Relaxed structures: ZnO/Mg0.125Zn0.875O on In0.3125Al0.6875N(0001)

Each layer is strained to the substrate's lattice, and an alloy is one quasirandom cell.

Bulk Mg0.125Zn0.875O, strained in its (0001) plane (Mg0.125Zn0.875O), relaxed in r2SCAN+rVV10:
{"group": "Cm", "cell": {"a": 11.224, "b": 6.48, "c": 10.365, "beta": 90.0}, "sites": [["Mg", "2a", 0.1666, 0.5, 0.6271], ["Mg", "2a", 0.3336, 0.5, 0.8779], ["O", "2a", 0.1667, 0, 0.4361], ["O", "2a", 0.1667, 0.5, 0.4375], ["O", "2a", 0.167, 0, 0.9355], ["O", "2a", 0.1672, 0.5, 0.9344], ["O", "2a", 0.3318, 0.5, 0.6882], ["O", "2a", 0.3333, 0, 0.6852], ["O", "2a", 0.3334, 0.5, 0.1841], ["O", "2a", 0.3338, 0, 0.1864], ["O", "4b", 0.0832, 0.2512, 0.6855], ["O", "4b", 0.0839, 0.2499, 0.1859], ["O", "4b", 0.4163, 0.251, 0.9359], ["O", "4b", 0.4166, 0.2509, 0.4356], ["Zn", "2a", 0.1655, 0, 0.6275], ["Zn", "2a", 0.1661, 0.5, 0.1255], ["Zn", "2a", 0.1674, 0, 0.1264], ["Zn", "2a", 0.3324, 0.5, 0.375], ["Zn", "2a", 0.3335, 0, 0.3774], ["Zn", "2a", 0.3345, 0, 0.8765], ["Zn", "4b", 0.0826, 0.2501, 0.8767], ["Zn", "4b", 0.0837, 0.2505, 0.3767], ["Zn", "4b", 0.4163, 0.2527, 0.6269], ["Zn", "4b", 0.4175, 0.2488, 0.1266]]}

A superlattice of the two layers (4 Mg, 48 O and 44 Zn atoms), relaxed in r2SCAN:
96
Lattice="6.48 0 0 -3.24 5.6118 0 0 0 31.121" pbc="T T T"
O 0 3.743 0.644
O 1.617 0.937 0.663
O 4.863 0.937 0.663
O 3.24 3.745 0.662
Zn 0 1.88 1.283
Zn 3.24 1.872 1.273
Zn -1.615 4.675 1.278
Zn 1.615 4.675 1.278
O 0 1.87 3.261
O 3.24 1.869 3.254
O -1.62 4.674 3.258
O 1.619 4.674 3.258
Zn 1.621 0.933 3.873
Zn 4.859 0.933 3.873
Zn 0 3.74 3.875
Zn 3.24 3.739 3.872
O 1.62 0.932 5.854
O 4.86 0.932 5.854
O 0 3.738 5.855
O 3.24 3.737 5.853
Zn 0 1.867 6.47
Zn 3.24 1.867 6.471
Zn -1.62 4.673 6.47
Zn 1.62 4.673 6.47
O 0 1.866 8.45
O 3.24 1.866 8.451
O -1.62 4.673 8.451
O 1.62 4.673 8.451
Zn 1.619 0.931 9.069
Zn 4.861 0.931 9.069
Zn 0 3.736 9.068
Zn 3.24 3.737 9.067
O 0 3.736 11.05
O 3.24 3.738 11.047
O 1.618 0.932 11.05
O 4.862 0.932 11.05
Zn 0 1.868 11.673
Zn 3.24 1.867 11.662
Zn -1.62 4.672 11.665
Zn 1.62 4.672 11.665
O 3.24 1.872 13.642
O -1.62 4.674 13.646
O 1.62 4.674 13.646
O 0 1.872 13.658
Zn 1.627 0.932 14.262
Zn 4.853 0.932 14.262
Zn 0 3.748 14.272
Zn 3.24 3.74 14.265
O 1.61 0.946 16.24
O 4.87 0.945 16.24
O 3.24 3.743 16.245
O 0 3.732 16.254
Mg 0 1.869 16.846
Zn 3.24 1.862 16.853
Zn -1.616 4.689 16.852
Zn 1.616 4.689 16.852
O 0 1.901 18.806
O 3.24 1.876 18.836
O -1.608 4.684 18.835
O 1.608 4.684 18.835
Zn 1.601 0.947 19.441
Zn 4.879 0.947 19.441
Mg 0 3.751 19.442
Zn 3.24 3.761 19.432
O 1.613 0.94 21.424
O 4.867 0.94 21.424
O 0 3.744 21.402
O 3.24 3.744 21.416
Zn 3.24 1.872 22.025
Zn -1.616 4.676 22.034
Zn 1.617 4.676 22.034
Zn 0 1.885 22.055
O 0 1.87 24.033
O 3.24 1.862 24.006
O -1.62 4.667 24.013
O 1.62 4.667 24.013
Zn 1.627 0.924 24.629
Zn 4.853 0.924 24.629
Zn 0 3.746 24.645
Zn 3.24 3.729 24.629
O 1.61 0.938 26.607
O 4.87 0.938 26.607
O 0 3.726 26.624
O 3.24 3.736 26.607
Mg 0 1.861 27.211
Zn 3.24 1.856 27.218
Zn -1.618 4.682 27.218
Zn 1.618 4.682 27.218
O 0 1.895 29.171
O 3.24 1.874 29.198
O -1.608 4.678 29.2
O 1.608 4.678 29.2
Zn 1.603 0.942 29.803
Zn 4.876 0.942 29.803
Mg 0 3.745 29.805
Zn 3.24 3.756 29.799

A superlattice of the two layers (3 Mg, 48 O and 45 Zn atoms), relaxed in r2SCAN:
96
Lattice="6.48 0 0 -3.24 5.6118 0 0 0 31.121" pbc="T T T"
O 0 1.876 0.657
O 3.24 1.873 0.653
O -1.619 4.68 0.655
O 1.619 4.68 0.655
Zn 1.621 0.938 1.27
Zn 4.859 0.938 1.27
Zn 0 3.746 1.274
Zn 3.24 3.743 1.269
O 1.62 0.935 3.249
O 4.86 0.935 3.249
O 3.24 3.741 3.249
O 0 3.741 3.251
Zn 0 1.87 3.868
Zn 3.24 1.87 3.867
Zn -1.621 4.676 3.868
Zn 1.621 4.676 3.868
O 0 1.868 5.848
O 3.24 1.868 5.847
O -1.62 4.674 5.848
O 1.62 4.674 5.848
Zn 1.62 0.932 6.467
Zn 4.86 0.932 6.467
Zn 0 3.738 6.466
Zn 3.24 3.738 6.467
O 1.62 0.933 8.448
O 4.86 0.932 8.448
O 0 3.739 8.448
O 3.24 3.739 8.448
Zn 0 1.869 9.067
Zn 3.24 1.868 9.066
Zn -1.62 4.674 9.068
Zn 1.62 4.674 9.068
O 0 1.871 11.05
O 3.24 1.869 11.047
O -1.619 4.674 11.05
O 1.619 4.674 11.05
Zn 1.62 0.934 11.666
Zn 4.86 0.934 11.666
Zn 0 3.74 11.674
Zn 3.24 3.739 11.668
O 1.621 0.937 13.647
O 4.859 0.937 13.647
O 0 3.743 13.659
O 3.24 3.741 13.65
Zn 0 1.866 14.27
Zn 3.24 1.87 14.271
Zn -1.625 4.682 14.27
Zn 1.625 4.682 14.27
O 0 1.889 16.249
O 3.24 1.872 16.253
O -1.609 4.675 16.251
O 1.609 4.675 16.251
Zn 1.609 0.935 16.859
Zn 4.871 0.935 16.859
Mg 0 3.747 16.856
Zn 3.24 3.754 16.852
O 1.614 0.932 18.843
O 4.866 0.932 18.842
O 0 3.737 18.818
O 3.24 3.739 18.837
Zn 3.24 1.866 19.443
Zn 0 1.878 19.473
Zn -1.615 4.669 19.453
Zn 1.615 4.669 19.453
O 3.24 1.859 21.423
O -1.62 4.664 21.431
O 1.62 4.663 21.431
O 0 1.867 21.451
Zn 1.627 0.921 22.043
Zn 4.853 0.92 22.043
Zn 3.24 3.726 22.044
Zn 0 3.743 22.063
O 1.61 0.939 24.019
O 4.87 0.939 24.019
O 0 3.727 24.039
O 3.24 3.736 24.021
Mg 0 1.863 24.619
Zn 3.24 1.856 24.627
Zn -1.619 4.683 24.628
Zn 1.619 4.683 24.628
O 0 1.898 26.575
O 3.24 1.877 26.605
O -1.608 4.682 26.606
O 1.608 4.682 26.606
Zn 1.603 0.946 27.206
Zn 4.877 0.946 27.206
Mg 0 3.749 27.207
Zn 3.24 3.76 27.203
O 1.616 0.943 29.184
O 4.864 0.943 29.184
O 3.24 3.749 29.184
O 0 3.75 29.163
Zn 0 1.888 29.803
Zn 3.24 1.876 29.794
Zn -1.616 4.682 29.798
Zn 1.616 4.682 29.798
